Relaxed crystal structures

HfZrFe2H6 (Amm2), relaxed in r2SCAN:
{"group": "Amm2", "cell": {"a": 4.382, "b": 3.442, "c": 10.48}, "sites": [["Hf", "2a", 0, 0, 0], ["Zr", "2b", 0.5, 0, 0.2619], ["Fe", "2a", 0, 0, 0.7083], ["Fe", "2b", 0.5, 0, 0.5526], ["H", "2a", 0, 0, 0.2044], ["H", "2b", 0.5, 0, 0.0529], ["H", "4c", 0.2433, 0, 0.4423], ["H", "4c", 0.2504, 0, 0.8214]]}

Zr2FeH5 (I4cm), relaxed in r2SCAN:
{"group": "I4cm", "cell": {"a": 6.92, "c": 5.654}, "sites": [["Zr", "8c", 0.1621, 0.6621, 0], ["Fe", "4a", 0, 0, 0.2643], ["H", "4b", 0.5, 0, 0.2356], ["H", "16d", 0.2122, 0.0823, 0.3194]]}

Zr2Fe (I4/mcm), relaxed in r2SCAN:
{"group": "I4/mcm", "cell": {"a": 6.626, "c": 5.197}, "sites": [["Zr", "8h", 0.1642, 0.6642, 0], ["Fe", "4a", 0, 0, 0.25]]}

ZrFeH3 (Cmcm), relaxed in r2SCAN:
{"group": "Cmcm", "cell": {"a": 3.464, "b": 10.533, "c": 4.409}, "sites": [["Zr", "4c", 0, 0.1318, 0.25], ["Fe", "4c", 0, 0.4237, 0.25], ["H", "4c", 0, 0.9258, 0.25], ["H", "8f", 0, 0.3117, 0.5021]]}

Zr2FeH5 (I4/m), relaxed in r2SCAN:
{"group": "I4/m", "cell": {"a": 7.057, "c": 5.599}, "sites": [["Zr", "8h", 0.1774, 0.6393, 0], ["Fe", "4e", 0, 0, 0.2233], ["H", "4d", 0, 0.5, 0.25], ["H", "16i", 0.2147, 0.0922, 0.2975]]}

ZrFeH4 (Cmc21), relaxed in r2SCAN:
{"group": "Cmc2_1", "cell": {"a": 3.463, "b": 11.089, "c": 4.519}, "sites": [["Zr", "4a", 0, 0.1393, 0.25], ["Fe", "4a", 0, 0.4123, 0.2446], ["H", "4a", 0, 0.9188, 0.2526], ["H", "4a", 0, 0.3102, 0.5106], ["H", "4a", 0, 0.2973, 0.0103], ["H", "4a", 0, 0.544, 0.3926]]}

Zr2FeH2 (I4/mmm), relaxed in r2SCAN:
{"group": "I4/mmm", "cell": {"a": 3.251, "c": 11.611}, "sites": [["Zr", "4e", 0, 0, 0.3639], ["Fe", "2a", 0, 0, 0], ["H", "4d", 0, 0.5, 0.25]]}

Zr3Fe2H8 (Cmmm), relaxed in r2SCAN:
{"group": "Cmmm", "cell": {"a": 4.474, "b": 13.97, "c": 3.537}, "sites": [["Zr", "2a", 0, 0, 0], ["Zr", "4j", 0, 0.355, 0.5], ["Fe", "4i", 0, 0.1947, 0], ["H", "4j", 0, 0.2044, 0.5], ["H", "8p", 0.2736, 0.1151, 0], ["H", "4h", 0.2591, 0, 0.5]]}

Zr2FeH5 (Cmcm), relaxed in r2SCAN:
{"group": "Cmcm", "cell": {"a": 3.482, "b": 17.59, "c": 4.481}, "sites": [["Zr", "4c", 0, 0.0825, 0.25], ["Zr", "4c", 0, 0.295, 0.25], ["Fe", "4c", 0, 0.457, 0.25], ["H", "4c", 0, 0.9612, 0.25], ["H", "8f", 0, 0.3911, 0.5094], ["H", "8f", 0, 0.1955, 0.4972]]}

Hf3Fe2H8 (Cmmm), relaxed in r2SCAN:
{"group": "Cmmm", "cell": {"a": 4.432, "b": 13.849, "c": 3.467}, "sites": [["Hf", "2a", 0, 0, 0], ["Hf", "4j", 0, 0.3539, 0.5], ["Fe", "4i", 0, 0.1933, 0], ["H", "4j", 0, 0.2049, 0.5], ["H", "8p", 0.2745, 0.113, 0], ["H", "4h", 0.2592, 0, 0.5]]}

Zr3Fe2H9 (P2/m), relaxed in r2SCAN:
{"group": "P2/m", "cell": {"a": 4.34, "b": 3.485, "c": 7.764, "beta": 103.33}, "sites": [["Zr", "1a", 0, 0, 0], ["Zr", "2n", 0.3238, 0.5, 0.6845], ["Fe", "2m", 0.2118, 0, 0.3907], ["H", "1d", 0.5, 0, 0], ["H", "2m", 0.1181, 0, 0.7572], ["H", "2m", 0.3795, 0, 0.2282], ["H", "2n", 0.1983, 0.5, 0.9376], ["H", "2n", 0.2113, 0.5, 0.4035]]}

Zr5Fe2H12 (Cmmm), relaxed in r2SCAN:
{"group": "Cmmm", "cell": {"a": 4.486, "b": 20.927, "c": 3.527}, "sites": [["Zr", "2a", 0, 0, 0], ["Zr", "4j", 0, 0.42, 0.5], ["Zr", "4i", 0, 0.1814, 0], ["Fe", "4j", 0, 0.2875, 0.5], ["H", "4i", 0, 0.282, 0], ["H", "8q", 0.2323, 0.1586, 0.5], ["H", "8p", 0.2447, 0.0851, 0], ["H", "4h", 0.2358, 0, 0.5]]}

ZrFeH6 (F-43m), relaxed in r2SCAN:
{"group": "F-43m", "cell": {"a": 6.202}, "sites": [["Fe", "4a", 0, 0, 0], ["Zr", "4c", 0.25, 0.25, 0.25], ["H", "24f", 0.2509, 0, 0]]}
